Relaxed point defects in BaSrZrTiN4 (P4mm)

Each is one defect in a periodic cell, named by the atoms that it adds and removes. Nearby atoms may have rearranged, and its site needn't be the most stable one. Unless it was free, the lattice is the bulk crystal's, which may come from another functional.

One N vacancy (Ba8N31Sr8Ti8Zr8, charge +3), loosely relaxed in r2SCAN:
63
Lattice="-8.0411 -8.0411 0 8.0411 -8.0411 0 0 -8.0411 8.139" pbc="T T T"
Sr -2.227 -13.858 1.033
Sr -5.82 -10.27 1.042
Sr 5.819 -10.267 1.04
Sr 2.217 -13.856 1.05
Sr -1.985 -10.012 1.09
Sr 1.975 -10.037 1.093
Sr -1.986 -6.065 1.097
Sr 1.984 -6.045 1.081
N 0.008 -12.174 1.326
N -4.012 -12.054 1.324
N 4.026 -12.067 1.318
N -4.111 -8.042 1.326
N 0.021 -8.038 1.298
N 4.139 -8.042 1.321
N 0.009 -3.91 1.326
Zr 0.006 -12.094 3.342
Zr -4.038 -8.041 3.341
Zr 0.005 -8.042 3.309
Zr 4.049 -8.042 3.338
Zr 0.003 -3.988 3.342
Zr -4.016 -12.063 3.362
Zr 4.025 -12.061 3.356
Zr -0.001 -16.083 3.46
N -6.032 -12.05 4.146
N -2.008 -12.071 4.148
N 2.011 -12.073 4.146
N 6.031 -12.053 4.149
N 0.001 -10.057 4.115
N -2.011 -8.042 4.108
N 2.017 -8.04 4.117
N 0.002 -6.025 4.114
N -0.002 -18.049 4.18
N -1.976 -16.082 4.164
N 1.971 -16.084 4.152
N -4.014 -14.074 4.154
N -0.002 -14.116 4.178
N 4.015 -14.072 4.152
N -4.027 -10.05 4.154
N 4.028 -10.051 4.151
Ti -6.038 -14.074 4.742
Ti 6.035 -14.073 4.737
Ti -2.007 -10.051 4.741
Ti 2.003 -10.048 4.737
Ti -2.025 -18.099 4.778
Ti 2.019 -18.099 4.777
Ti -2.025 -14.065 4.781
Ti 2.019 -14.066 4.773
N -2.022 -18.098 6.594
N 2.018 -18.095 6.593
N -6.049 -14.084 6.566
N -2.022 -14.066 6.596
N 2.016 -14.07 6.587
N 6.051 -14.089 6.559
Ba -4.027 -12.06 6.638
Ba 4.011 -12.064 6.642
N -1.991 -10.033 6.564
N 1.991 -10.037 6.561
Ba -0.004 -20.111 6.701
Ba -4.04 -16.084 6.702
Ba 4.029 -16.079 6.702
Ba -0.001 -12.053 6.701
Ba -0.006 -8.041 6.652
Ba -0.007 -16.082 6.753

One N vacancy (Ba8N31Sr8Ti8Zr8, charge +1), loosely relaxed in r2SCAN:
63
Lattice="-8.0411 -8.0411 0 8.0411 -8.0411 0 0 -8.0411 8.139" pbc="T T T"
Sr -2.132 -13.957 1.08
Sr 2.131 -13.944 1.071
Sr -5.919 -10.175 1.078
Sr 5.909 -10.166 1.074
Sr -1.992 -10.027 1.09
Sr 1.985 -10.033 1.085
Sr -1.997 -6.06 1.091
Sr 1.983 -6.051 1.096
N -4.016 -12.059 1.314
N 4.029 -12.063 1.316
N 0.015 -12.043 1.321
N -3.995 -8.046 1.32
N 0.008 -8.042 1.33
N 4.005 -8.035 1.318
N 0.005 -4.038 1.319
Zr -4.015 -12.062 3.339
Zr 0.005 -12.069 3.33
Zr 4.026 -12.062 3.339
Zr -4.022 -8.041 3.329
Zr 0.004 -8.041 3.342
Zr 4.031 -8.04 3.328
Zr 0.005 -4.014 3.328
Zr -0.001 -16.083 3.377
N -0.001 -18.068 4.145
N -1.985 -16.082 4.137
N 1.984 -16.082 4.136
N -4.014 -14.072 4.147
N 0.002 -14.098 4.145
N 4.016 -14.072 4.146
N -6.03 -12.057 4.137
N -2.009 -12.065 4.139
N 2.012 -12.067 4.139
N 6.032 -12.059 4.14
N -4.024 -10.052 4.146
N 4.026 -10.051 4.145
N -2.012 -8.041 4.142
N 2.015 -8.041 4.149
N 0.002 -10.053 4.156
N -0.001 -6.029 4.156
Ti -6.035 -14.073 4.749
Ti -2.013 -18.094 4.753
Ti 2.008 -18.091 4.75
Ti -2.012 -14.071 4.753
Ti 2.009 -14.073 4.755
Ti 6.03 -14.074 4.754
Ti 2.007 -10.05 4.753
Ti -2.01 -10.049 4.752
N -2.012 -18.092 6.573
N 2.009 -18.09 6.57
N -6.035 -14.074 6.574
N -2.01 -14.07 6.573
N 2.01 -14.074 6.576
N 6.034 -14.077 6.578
N -2.007 -10.047 6.576
N 2.009 -10.049 6.577
Ba -0.005 -20.101 6.699
Ba -4.023 -16.08 6.696
Ba -0.004 -16.084 6.727
Ba 4.016 -16.085 6.695
Ba -4.029 -12.061 6.667
Ba -0.003 -12.061 6.697
Ba 4.015 -12.061 6.663
Ba 0.005 -8.042 6.738

One N vacancy (Ba8N31Sr8Ti8Zr8, charge +2, atomic moments summing to 0.3 μB), loosely relaxed in r2SCAN:
63
Lattice="-8.0411 -8.0411 0 8.0411 -8.0411 0 0 -8.0411 8.139" pbc="T T T"
Sr -2.192 -13.899 1.069
Sr 2.18 -13.899 1.075
Sr -5.867 -10.225 1.075
Sr 5.855 -10.224 1.071
Sr -1.987 -10.023 1.092
Sr 1.977 -10.027 1.078
Sr -1.992 -6.06 1.094
Sr 1.983 -6.056 1.079
N -4.019 -12.054 1.319
N 0.016 -12.1 1.322
N 4.023 -12.065 1.318
N -4.043 -8.044 1.319
N 0.008 -8.039 1.318
N 4.066 -8.04 1.322
N 0.012 -3.984 1.321
Zr 0.005 -12.077 3.332
Zr 4.026 -12.063 3.35
Zr -4.028 -8.041 3.329
Zr 0.004 -8.041 3.33
Zr 4.038 -8.041 3.333
Zr 0.004 -4.005 3.332
Zr 0.001 -16.082 3.393
Zr -4.015 -12.061 3.35
N -0.002 -18.057 4.144
N -1.975 -16.082 4.134
N 1.976 -16.082 4.129
N -0.001 -14.108 4.143
N -6.031 -12.056 4.141
N -2.008 -12.066 4.147
N 2.011 -12.068 4.142
N 6.032 -12.058 4.147
N 0.002 -10.054 4.146
N -2.011 -8.042 4.13
N 2.016 -8.041 4.144
N 0.002 -6.029 4.146
N -4.014 -14.072 4.152
N 4.017 -14.074 4.152
N 4.027 -10.052 4.151
N -4.024 -10.05 4.152
Ti -2.018 -18.097 4.76
Ti 2.013 -18.095 4.753
Ti -6.037 -14.075 4.755
Ti -2.018 -14.067 4.761
Ti 2.012 -14.069 4.755
Ti 6.034 -14.076 4.753
Ti -2.007 -10.048 4.755
Ti 2.004 -10.048 4.755
N -2.015 -18.092 6.577
N 2.011 -18.092 6.57
N -6.041 -14.078 6.581
N -2.013 -14.071 6.578
N 2.01 -14.071 6.571
N 6.043 -14.086 6.578
N -1.999 -10.038 6.58
N 2.002 -10.044 6.581
Ba -0.006 -20.103 6.7
Ba -4.032 -16.081 6.697
Ba 0.001 -16.083 6.733
Ba 4.015 -16.082 6.701
Ba -4.027 -12.059 6.652
Ba -0.004 -12.058 6.7
Ba 4.015 -12.065 6.652
Ba 0.004 -8.043 6.701

One Sr vacancy (Ba8N32Sr7Ti8Zr8, charge -2), relaxed in r2SCAN:
63
Lattice="-8.0411 -8.0411 0 8.0411 -8.0411 0 0 -8.0411 8.139" pbc="T T T"
Sr -2.016 -14.076 1.108
Sr -6.05 -10.055 1.108
Sr -2.02 -10.056 1.061
Sr 1.994 -10.054 1.107
Sr 6.024 -10.049 1.061
Sr -2.03 -6.036 1.107
Sr 2.004 -6.034 1.086
N -0.182 -16.278 1.331
N -4.035 -12.085 1.309
N -0.175 -11.858 1.331
N 4.219 -11.876 1.331
N -3.801 -8.203 1.33
N 0.038 -8.014 1.306
N 4.009 -8.012 1.309
N 0.048 -4.033 1.305
Zr -0.004 -16.089 3.3
Zr -0.002 -12.053 3.3
Zr 4.032 -12.055 3.3
Zr -4.007 -12.05 3.324
Zr -0.01 -8.053 3.321
Zr 4.034 -8.051 3.324
Zr -4.007 -8.044 3.298
Zr -0.01 -4.006 3.32
N 2.013 -16.102 4.132
N -4.005 -14.071 4.088
N -0.019 -14.072 4.141
N 4.042 -14.072 4.145
N -6.036 -12.04 4.072
N 2.012 -12.041 4.137
N 2.005 -8.061 4.071
N -0.023 -6.03 4.065
N -0.001 -18.085 4.175
N -2.007 -16.08 4.163
N -2.007 -12.064 4.159
N 6.025 -12.059 4.17
N -0.001 -10.058 4.177
N 4.019 -10.054 4.17
N -4.021 -10.047 4.166
N -2.016 -8.042 4.176
Ti -6.037 -14.072 4.644
Ti 2.007 -14.072 4.708
Ti -2.016 -18.093 4.771
Ti 2.006 -18.091 4.753
Ti -2.015 -14.072 4.753
Ti 6.028 -14.071 4.758
Ti -2.016 -10.051 4.771
Ti 2.005 -10.051 4.756
N -6.046 -14.071 6.409
N 2.005 -14.072 6.538
N -2.017 -18.092 6.584
N 2.012 -18.101 6.587
N -2.022 -14.072 6.587
N 6.041 -14.069 6.591
N -2.019 -10.052 6.584
N 2.009 -10.042 6.59
Ba -0.015 -16.091 6.683
Ba 4.018 -16.086 6.683
Ba -0.019 -12.055 6.682
Ba 4.019 -12.056 6.684
Ba 0.059 -20.164 6.796
Ba -4.099 -16.013 6.8
Ba -4.096 -12.134 6.8
Ba 0.059 -7.978 6.795

One Sr vacancy (Ba8N32Sr7Ti8Zr8, charge -1, atomic moments summing to 0.7 μB), loosely relaxed in r2SCAN:
63
Lattice="-8.0411 -8.0411 0 8.0411 -8.0411 0 0 -8.0411 8.139" pbc="T T T"
Sr -2.034 -14.083 1.104
Sr -6.039 -10.071 1.108
Sr 6.026 -10.053 1.075
Sr -2.019 -10.049 1.075
Sr 1.99 -10.033 1.1
Sr -2.001 -6.028 1.109
Sr 2.007 -6.036 1.076
N -0.193 -16.287 1.324
N -4.035 -12.083 1.314
N -0.191 -11.854 1.325
N 4.231 -11.876 1.326
N -3.788 -8.202 1.323
N 0.036 -8.021 1.313
N 4.003 -8.019 1.316
N 0.048 -4.024 1.31
Zr -0.004 -16.089 3.306
Zr -0.003 -12.053 3.307
Zr 4.034 -12.059 3.31
Zr -4.007 -12.046 3.33
Zr -0.01 -8.056 3.33
Zr 4.035 -8.053 3.332
Zr -4.006 -8.043 3.306
Zr -0.01 -4.003 3.327
N 2.012 -16.1 4.127
N -4.003 -14.07 4.082
N -0.022 -14.071 4.129
N 4.043 -14.072 4.138
N -6.035 -12.041 4.074
N 2.012 -12.041 4.13
N 2.006 -8.06 4.074
N -0.024 -6.029 4.058
N -0.003 -18.08 4.174
N -2.003 -16.082 4.163
N -2.003 -12.06 4.16
N 6.023 -12.056 4.173
N -0.003 -10.062 4.177
N 4.02 -10.059 4.163
N -4.019 -10.042 4.162
N -2.019 -8.044 4.177
Ti -6.036 -14.071 4.646
Ti 2.004 -14.072 4.704
Ti -2.017 -18.092 4.776
Ti 2.007 -18.088 4.753
Ti -2.017 -14.072 4.754
Ti 6.031 -14.071 4.756
Ti -2.017 -10.051 4.776
Ti 2.006 -10.055 4.758
N -6.042 -14.071 6.411
N 2.002 -14.071 6.53
N -2.016 -18.092 6.588
N 2.013 -18.096 6.583
N -2.024 -14.076 6.585
N 6.041 -14.067 6.587
N -2.018 -10.051 6.588
N 2.005 -10.048 6.588
Ba -0.013 -16.09 6.691
Ba 4.019 -16.082 6.693
Ba -0.023 -12.06 6.688
Ba 4.015 -12.057 6.69
Ba 0.064 -20.164 6.783
Ba -4.105 -16.017 6.789
Ba -4.099 -12.133 6.789
Ba 0.056 -7.974 6.782

One Zr vacancy (Ba8N32Sr8Ti8Zr7, charge -4), loosely relaxed in r2SCAN:
63
Lattice="-8.0411 -8.0411 0 8.0411 -8.0411 0 0 -8.0411 8.139" pbc="T T T"
N -0.006 -16.078 0.883
Sr -2.038 -10.076 1.085
Sr 2.017 -10.059 1.081
Sr -2.042 -5.997 1.081
Sr 2.022 -6.015 1.081
Sr -1.831 -14.264 1.162
Sr 1.806 -14.271 1.156
Sr -6.236 -9.858 1.152
Sr 6.21 -9.865 1.155
N -4.006 -12.055 1.291
N 0.009 -12.147 1.324
N 4.048 -12.049 1.293
N -4.1 -8.042 1.32
N 0.032 -8.036 1.276
N 4.113 -8.041 1.332
N 0.008 -3.938 1.327
Zr -4.015 -12.062 3.299
Zr 4.029 -12.055 3.301
Zr 0.004 -8.04 3.283
Zr 0.005 -12.085 3.359
Zr -4.043 -8.04 3.356
Zr 4.049 -8.039 3.365
Zr 0.005 -3.993 3.362
N -4.034 -14.058 4.125
N 4.037 -14.056 4.107
N -6.017 -12.074 4.112
N 6.019 -12.07 4.116
N -2.023 -12.049 4.112
N 2.024 -12.046 4.11
N -4.006 -10.064 4.11
N 0 -10.054 4.086
N 4.007 -10.06 4.126
N -2.014 -8.04 4.083
N 2.012 -8.039 4.084
N -0.001 -6.026 4.086
N 0.001 -18.206 4.382
N -2.122 -16.08 4.381
N 2.129 -16.08 4.379
N 0.002 -13.955 4.38
Ti -6.015 -14.051 4.715
Ti 6.009 -14.051 4.711
Ti -2.033 -10.069 4.711
Ti 2.026 -10.069 4.715
Ti -1.969 -18.047 4.791
Ti 1.964 -18.047 4.787
Ti -1.97 -14.113 4.788
Ti 1.965 -14.111 4.786
Ba -0.01 -16.082 6.449
N -6.022 -14.056 6.537
N 6.014 -14.056 6.532
N -2.029 -10.064 6.532
N 2.021 -10.063 6.537
Ba -0.005 -8.041 6.51
N -2.041 -18.123 6.642
N 2.043 -18.119 6.639
N -2.038 -14.037 6.64
N 2.04 -14.041 6.638
Ba -0.005 -20.119 6.704
Ba -4.043 -16.078 6.705
Ba 4.037 -16.079 6.704
Ba -4.029 -12.059 6.711
Ba 4.01 -12.064 6.71
Ba -0.006 -12.039 6.704

One Zr vacancy (Ba8N32Sr8Ti8Zr7, charge -3, atomic moments summing to 0.7 μB), loosely relaxed in r2SCAN:
63
Lattice="-8.0411 -8.0411 0 8.0411 -8.0411 0 0 -8.0411 8.139" pbc="T T T"
N 0 -16.078 0.946
Sr -1.944 -14.143 1.124
Sr 1.933 -14.149 1.125
Sr -2.023 -10.062 1.072
Sr -6.111 -9.973 1.124
Sr 1.996 -10.046 1.073
Sr 6.1 -9.979 1.124
Sr -2.028 -6.016 1.073
Sr 2.002 -6.032 1.073
N -4.009 -12.051 1.291
N 0.015 -12.138 1.326
N 4.035 -12.063 1.291
N -4.084 -8.041 1.321
N 0.027 -8.038 1.29
N 4.121 -8.041 1.331
N 0.015 -3.945 1.325
Zr -4.016 -12.06 3.31
Zr 4.026 -12.06 3.31
Zr 0.004 -8.04 3.295
Zr 0.005 -12.077 3.362
Zr -4.038 -8.039 3.357
Zr 4.042 -8.039 3.365
Zr 0.004 -4.001 3.362
N -4.035 -14.058 4.124
N 4.037 -14.058 4.116
N -6.019 -12.075 4.116
N 6.018 -12.075 4.115
N -2.023 -12.045 4.113
N 2.023 -12.045 4.115
N -4.004 -10.062 4.117
N 4.006 -10.061 4.124
N 0.001 -10.043 4.122
N -2.006 -8.04 4.119
N 2.003 -8.039 4.114
N 0.001 -6.035 4.122
N 2.124 -16.08 4.348
N 0 -18.203 4.351
N -2.12 -16.08 4.354
N 0 -13.958 4.351
Ti -6.021 -14.057 4.724
Ti 6.014 -14.058 4.722
Ti -2.027 -10.062 4.722
Ti 2.02 -10.063 4.724
Ti -1.968 -18.045 4.776
Ti 1.959 -18.043 4.775
Ti -1.968 -14.115 4.776
Ti 1.959 -14.117 4.775
Ba -0.008 -16.081 6.433
N -2.035 -18.114 6.627
N 2.034 -18.115 6.626
N -6.031 -14.066 6.554
N 6.024 -14.067 6.552
N -2.034 -14.045 6.627
N 2.032 -14.045 6.626
N -2.018 -10.053 6.552
N 2.012 -10.053 6.554
Ba -0.006 -8.04 6.6
Ba -0.011 -20.102 6.699
Ba -4.029 -16.079 6.698
Ba 4.014 -16.079 6.701
Ba -4.026 -12.058 6.686
Ba -0.01 -12.056 6.699
Ba 4.015 -12.063 6.686

One Ti vacancy (Ba8N32Sr8Ti7Zr8, charge -4), loosely relaxed in r2SCAN:
63
Lattice="-8.0411 -8.0411 0 8.0411 -8.0411 0 0 -8.0411 8.139" pbc="T T T"
Sr 6.028 -10.05 1.028
Sr -2.016 -10.043 1.033
Sr -1.998 -14.073 1.096
Sr 2.012 -10.066 1.094
Sr -6.032 -10.038 1.091
Sr -2.026 -6.033 1.093
N -0.019 -16.113 1.277
Sr 2.015 -14.068 1.288
N -3.924 -11.972 1.342
N -0.024 -12.027 1.274
N 4.05 -12.042 1.28
N -3.997 -8.059 1.279
N -0.078 -8.122 1.338
N 4.114 -8.127 1.34
N -0.082 -3.938 1.34
Sr 2.003 -6.028 1.387
Zr 0.006 -16.081 3.308
Zr 0.006 -12.061 3.306
Zr 4.025 -12.06 3.313
Zr -3.975 -12.021 3.344
Zr -0.031 -8.077 3.341
Zr 4.066 -8.079 3.342
Zr -4.015 -8.04 3.311
Zr -0.031 -3.983 3.342
N -0.234 -14.071 3.848
N 2.011 -16.311 3.856
N 4.247 -14.071 3.865
N 2.01 -11.831 3.856
N -4.022 -14.071 4.089
N -6.025 -12.066 4.085
N 2.016 -8.035 4.084
N 0.011 -6.03 4.096
N -0.024 -18.109 4.213
N -2.023 -16.111 4.217
N -2.022 -12.031 4.217
N 6.049 -12.035 4.204
N -3.989 -10.063 4.213
N -0.024 -10.033 4.212
N 4.053 -10.036 4.213
N -1.992 -8.065 4.204
Ti 2.007 -18.105 4.714
Ti -6.029 -14.071 4.727
Ti -2.023 -14.071 4.714
Ti 6.043 -14.071 4.713
Ti 2.008 -10.037 4.712
Ti -2.01 -18.09 4.82
Ti -2.01 -10.051 4.818
N -2.002 -18.087 6.647
N 2.009 -18.076 6.575
Ba 0.158 -15.917 6.645
Ba 3.853 -15.916 6.642
N -6.029 -14.072 6.553
N -1.995 -14.069 6.576
N 6.015 -14.069 6.572
Ba 0.162 -12.223 6.646
Ba 3.849 -12.226 6.642
N -2.002 -10.056 6.644
N 2.01 -10.063 6.573
Ba -0.02 -20.088 6.693
Ba -4.004 -16.102 6.693
Ba -4.006 -12.04 6.692
Ba -0.022 -8.055 6.695
N 2.02 -14.073 7.259

One Ti vacancy (Ba8N32Sr8Ti7Zr8, charge -3, atomic moments summing to 0.7 μB), loosely relaxed in r2SCAN:
63
Lattice="-8.0411 -8.0411 0 8.0411 -8.0411 0 0 -8.0411 8.139" pbc="T T T"
Sr 6.029 -10.053 1.045
Sr -1.984 -14.07 1.11
Sr 2.005 -10.073 1.1
Sr -6.038 -10.025 1.095
Sr -2.014 -10.048 1.05
Sr -2.038 -6.03 1.096
N -0.025 -16.116 1.281
Sr 2.021 -14.071 1.318
N -3.951 -12.001 1.329
N -0.024 -12.025 1.28
N 4.048 -12.039 1.284
N -3.993 -8.062 1.284
N -0.053 -8.094 1.327
N 4.092 -8.1 1.33
Sr 2.017 -6.03 1.334
N -0.052 -3.967 1.33
Zr 0.008 -16.08 3.31
Zr 0.008 -12.061 3.309
Zr 4.023 -12.065 3.314
Zr -3.977 -12.027 3.342
Zr -0.026 -8.073 3.339
Zr 4.063 -8.073 3.342
Zr -4.017 -8.036 3.313
Zr -0.026 -3.987 3.342
N 2.011 -16.303 3.876
N -0.226 -14.07 3.865
N 4.234 -14.071 3.895
N 2.01 -11.84 3.876
N -4.027 -14.071 4.081
N -6.025 -12.07 4.074
N 2.016 -8.03 4.074
N 0.015 -6.03 4.087
N -0.025 -18.108 4.212
N -2.022 -16.113 4.216
N -2.021 -12.029 4.216
N 6.048 -12.036 4.202
N -3.989 -10.063 4.209
N -0.025 -10.033 4.211
N 4.053 -10.038 4.209
N -1.993 -8.064 4.202
Ti 2.008 -18.103 4.714
Ti -6.031 -14.071 4.731
Ti -2.02 -14.071 4.712
Ti 6.04 -14.071 4.717
Ti 2.008 -10.038 4.711
Ti -2.011 -18.093 4.805
Ti -2.011 -10.049 4.803
N -2.009 -18.093 6.642
N 2.011 -18.066 6.574
Ba 3.951 -16.019 6.649
N -6.031 -14.07 6.552
N -1.979 -14.07 6.574
N 6.003 -14.07 6.576
Ba 3.951 -12.123 6.648
N 2.012 -10.074 6.571
N -2.009 -10.047 6.64
Ba -0.009 -20.097 6.693
Ba -4.016 -16.089 6.694
Ba 0.062 -16.022 6.655
Ba -4.015 -12.051 6.694
Ba 0.062 -12.117 6.656
Ba -0.009 -8.045 6.695
N 2.013 -14.071 7.206

One interstitial N atom (Ba8N33Sr8Ti8Zr8, charge +1), loosely relaxed in r2SCAN:
65
Lattice="-8.0411 -8.0411 0 8.0411 -8.0411 0 0 -8.0411 8.139" pbc="T T T"
Sr -2.218 -13.884 1.049
Sr -5.865 -10.226 1.043
Sr 2.132 -13.919 1.07
Sr 5.874 -10.162 1.061
Sr -2.003 -10.007 1.112
Sr 1.969 -10.021 1.104
Sr -2.012 -6.036 1.11
Sr 1.965 -6.041 1.107
N 0.475 -16.489 1.278
N -0.532 -15.68 1.281
N 0.003 -12.088 1.322
N 4.01 -12.05 1.312
N -4.035 -12.05 1.339
N -4.045 -8.011 1.326
N -0.011 -8.031 1.32
N 4.02 -8.048 1.325
N -0.023 -3.981 1.327
Zr -0.009 -12.071 3.337
Zr 4.008 -12.049 3.342
Zr -4.048 -8.027 3.342
Zr -0.013 -8.03 3.332
Zr 4.023 -8.031 3.343
Zr -0.012 -3.989 3.341
Zr -0.01 -16.075 3.418
Zr -4.034 -12.049 3.357
N 3.998 -14.057 4.144
N 1.996 -12.057 4.134
N 6.014 -12.042 4.138
N -0.02 -10.048 4.131
N 4.012 -10.041 4.147
N -2.034 -8.035 4.119
N 2.002 -8.026 4.123
N -0.012 -6.012 4.135
N -0.021 -18.062 4.206
N -2.014 -16.077 4.205
N 1.986 -16.064 4.227
N -4.032 -14.062 4.164
N -0.01 -14.078 4.204
N -2.024 -12.057 4.15
N -6.049 -12.046 4.154
N -4.041 -10.039 4.159
Ti 6.012 -14.056 4.735
Ti -2.027 -10.04 4.75
Ti 1.992 -10.042 4.736
Ti -2.033 -18.079 4.789
Ti 1.995 -18.077 4.787
Ti -6.053 -14.061 4.755
Ti -2.031 -14.061 4.786
Ti 1.993 -14.062 4.788
N 6.001 -14.042 6.546
N 2.009 -10.057 6.548
N -2.039 -18.089 6.611
N 2.003 -18.089 6.608
N -6.054 -14.062 6.582
N -2.033 -14.052 6.607
N 2.001 -14.047 6.611
N -2.026 -10.037 6.576
Ba -0.025 -20.1 6.708
Ba -4.059 -16.074 6.708
Ba -0.018 -16.07 6.733
Ba 4.012 -16.063 6.708
Ba -4.041 -12.049 6.662
Ba -0.017 -12.032 6.709
Ba 3.998 -12.049 6.665
Ba -0.026 -8.024 6.69

One interstitial N atom (Ba8N33Sr8Ti8Zr8, charge +3), loosely relaxed in r2SCAN:
65
Lattice="-8.0411 -8.0411 0 8.0411 -8.0411 0 0 -8.0411 8.139" pbc="T T T"
N 2.035 -8.031 0.725
Sr 2.01 -10.59 0.992
Sr -2.159 -10.174 1.048
Sr -2.159 -5.909 1.048
Sr 2.01 -5.489 0.978
Sr 2.007 -14.184 1.08
Sr -1.868 -13.968 1.059
Sr 6.179 -10.163 1.056
Sr -6.036 -9.942 1.079
N 0.028 -16.081 1.289
N -3.93 -12.056 1.306
N -0.086 -12.078 1.307
N 4.118 -12.065 1.307
N -4.023 -8.042 1.286
N -0.078 -4.006 1.306
N 0.859 -8.063 1.371
N 3.208 -8.057 1.364
Zr 0.007 -16.083 3.303
Zr -3.986 -12.068 3.331
Zr -0.026 -12.063 3.331
Zr 4.059 -12.058 3.332
Zr -4.005 -8.042 3.3
Zr -0.022 -4.021 3.33
Zr 0.139 -8.048 3.419
Zr 3.894 -8.048 3.423
N -2.065 -16.085 3.949
N -6.027 -12.063 4.038
N 2.013 -12.061 4.024
N -1.948 -8.044 3.987
N -0.008 -18.09 4.115
N 2.021 -16.082 4.13
N -0.01 -14.075 4.115
N 4.045 -14.071 4.103
N -4.001 -10.054 4.107
N 0.026 -6.053 4.145
N -4.044 -14.098 4.159
N -2.009 -12.069 4.191
N 6.037 -12.058 4.191
N 0.023 -10.035 4.156
N 4 -10.031 4.169
N 2.007 -8.046 4.379
Ti -2 -18.057 4.728
Ti 2.013 -18.114 4.702
Ti -2.005 -14.111 4.726
Ti 6.027 -14.11 4.731
Ti 2.015 -14.048 4.696
Ti -2.019 -10.016 4.732
Ti -6.032 -14.022 4.795
Ti 2.009 -10.108 4.797
N 2.011 -18.205 6.511
N -1.98 -18.004 6.548
N -1.985 -14.162 6.545
N 6.011 -14.155 6.549
N 2.013 -13.951 6.503
Ba -0.06 -20.103 6.636
N -6.033 -13.971 6.609
Ba -3.966 -12.063 6.635
Ba -0.066 -12.063 6.637
Ba 4.08 -12.062 6.631
N 2.007 -10.159 6.61
N -2.034 -9.969 6.55
Ba -4.033 -16.084 6.719
Ba 0.12 -16.08 6.713
Ba 3.91 -16.079 6.708
Ba 0.006 -8.042 6.719

One interstitial N atom (Ba8N33Sr8Ti8Zr8, charge -3), loosely relaxed in r2SCAN:
65
Lattice="-8.0411 -8.0411 0 8.0411 -8.0411 0 0 -8.0411 8.139" pbc="T T T"
Sr 2.028 -10.254 0.97
Sr -2.129 -6.052 1.049
Sr 2.029 -5.837 0.974
Sr -1.899 -14.099 1.063
Sr 2.014 -14.127 1.076
Sr -6.029 -10.001 1.071
Sr -2.131 -10.033 1.053
Sr 6.15 -10.036 1.052
N -0.749 -8.044 1.237
N 4.732 -8.048 1.219
N 0.134 -16.085 1.314
N -4.05 -12.062 1.27
N 0.044 -12.07 1.269
N 3.99 -12.067 1.272
N -4.167 -8.044 1.321
N 0.049 -4.021 1.274
N 2.008 -8.045 1.985
Zr 0.184 -8.041 3.057
Zr 3.842 -8.04 3.069
Zr 0.014 -16.081 3.327
Zr -4.017 -12.08 3.283
Zr 0.017 -12.039 3.281
Zr 4.023 -12.045 3.284
Zr -4.031 -8.041 3.332
Zr 0.015 -4.045 3.285
N -2.005 -12.058 4.048
N 0.003 -18.106 4.093
N 2.008 -16.083 4.137
N -4.038 -14.105 4.057
N 0.004 -14.058 4.095
N 4.018 -14.062 4.104
N -6.026 -12.055 4.1
N 2.014 -12.071 4.102
N 6.034 -12.068 4.051
N -4.023 -10.063 4.102
N 0.027 -10.012 4.061
N 4.004 -10.018 4.056
N 0.027 -6.072 4.065
N -1.984 -16.084 4.208
N -2.034 -8.042 4.196
Ti 2.01 -18.099 4.704
Ti -2.026 -18.049 4.691
Ti -2.026 -14.118 4.687
Ti 2.01 -14.068 4.707
Ti 6.053 -14.122 4.693
Ti -1.987 -10.003 4.69
N 2.02 -8.042 4.674
Ti -6.026 -14.12 4.792
Ti 2.015 -10.006 4.791
N -2.036 -18.114 6.517
N 2.013 -18.11 6.523
N -2.034 -14.052 6.513
N 2.013 -14.056 6.526
N 6.068 -14.062 6.522
N -1.974 -10.061 6.518
Ba -0.021 -20.086 6.641
Ba -4.015 -16.08 6.626
N -6.026 -13.948 6.632
Ba -0.024 -12.074 6.646
Ba 4.041 -12.077 6.638
Ba -3.996 -12.047 6.639
N 2.018 -10.176 6.631
Ba 0.021 -8.045 6.623
Ba 0.006 -16.084 6.799
Ba 4.045 -16.085 6.775

One interstitial N atom (Ba8N33Sr8Ti8Zr8, charge +2, atomic moments summing to 0.7 μB), loosely relaxed in r2SCAN:
65
Lattice="-8.0411 -8.0411 0 8.0411 -8.0411 0 0 -8.0411 8.139" pbc="T T T"
Sr -2.237 -13.875 1.048
Sr -5.851 -10.235 1.049
Sr 2.138 -13.914 1.064
Sr 5.864 -10.184 1.064
Sr -2.005 -10.018 1.089
Sr 1.974 -10.037 1.091
Sr -2.019 -6.022 1.091
Sr 1.965 -6.037 1.1
N 0.458 -16.453 1.231
N -0.484 -15.673 1.233
N 0.004 -12.1 1.335
N -4.032 -12.044 1.339
N 4.008 -12.05 1.314
N -4.056 -8.021 1.338
N -0.011 -8.026 1.314
N 4.049 -8.042 1.331
N -0.007 -3.964 1.334
Zr -0.014 -12.072 3.345
Zr 4.008 -12.05 3.338
Zr -4.05 -8.029 3.349
Zr -0.012 -8.029 3.315
Zr 4.026 -8.028 3.345
Zr -0.013 -3.988 3.345
Zr -4.035 -12.05 3.359
Zr -0.017 -16.07 3.48
N 1.996 -12.058 4.146
N 6.011 -12.045 4.142
N -0.018 -10.046 4.132
N -2.032 -8.031 4.124
N 2 -8.027 4.117
N -0.013 -6.014 4.135
N -0.021 -18.056 4.214
N -2.01 -16.075 4.212
N 1.969 -16.066 4.211
N -4.032 -14.06 4.166
N -0.013 -14.085 4.219
N 3.998 -14.058 4.155
N -2.027 -12.055 4.159
N -6.049 -12.043 4.16
N -4.042 -10.039 4.172
N 4.011 -10.043 4.153
Ti 6.009 -14.054 4.738
Ti 1.996 -10.045 4.736
Ti -2.041 -18.088 4.784
Ti 1.999 -18.091 4.786
Ti -6.048 -14.058 4.751
Ti -2.043 -14.051 4.787
Ti 2 -14.052 4.786
Ti -2.031 -10.045 4.751
N -2.045 -18.097 6.601
N 2.001 -18.086 6.601
N -6.056 -14.067 6.575
N 2.006 -14.05 6.603
N 6.006 -14.051 6.555
N -2.042 -14.047 6.602
N -2.017 -10.033 6.576
N 1.999 -10.049 6.552
Ba -0.016 -8.03 6.585
Ba -0.025 -20.101 6.721
Ba -4.057 -16.076 6.722
Ba 4.013 -16.069 6.723
Ba -4.044 -12.047 6.676
Ba -0.02 -12.039 6.722
Ba 4 -12.05 6.663
Ba -0.026 -16.075 6.779
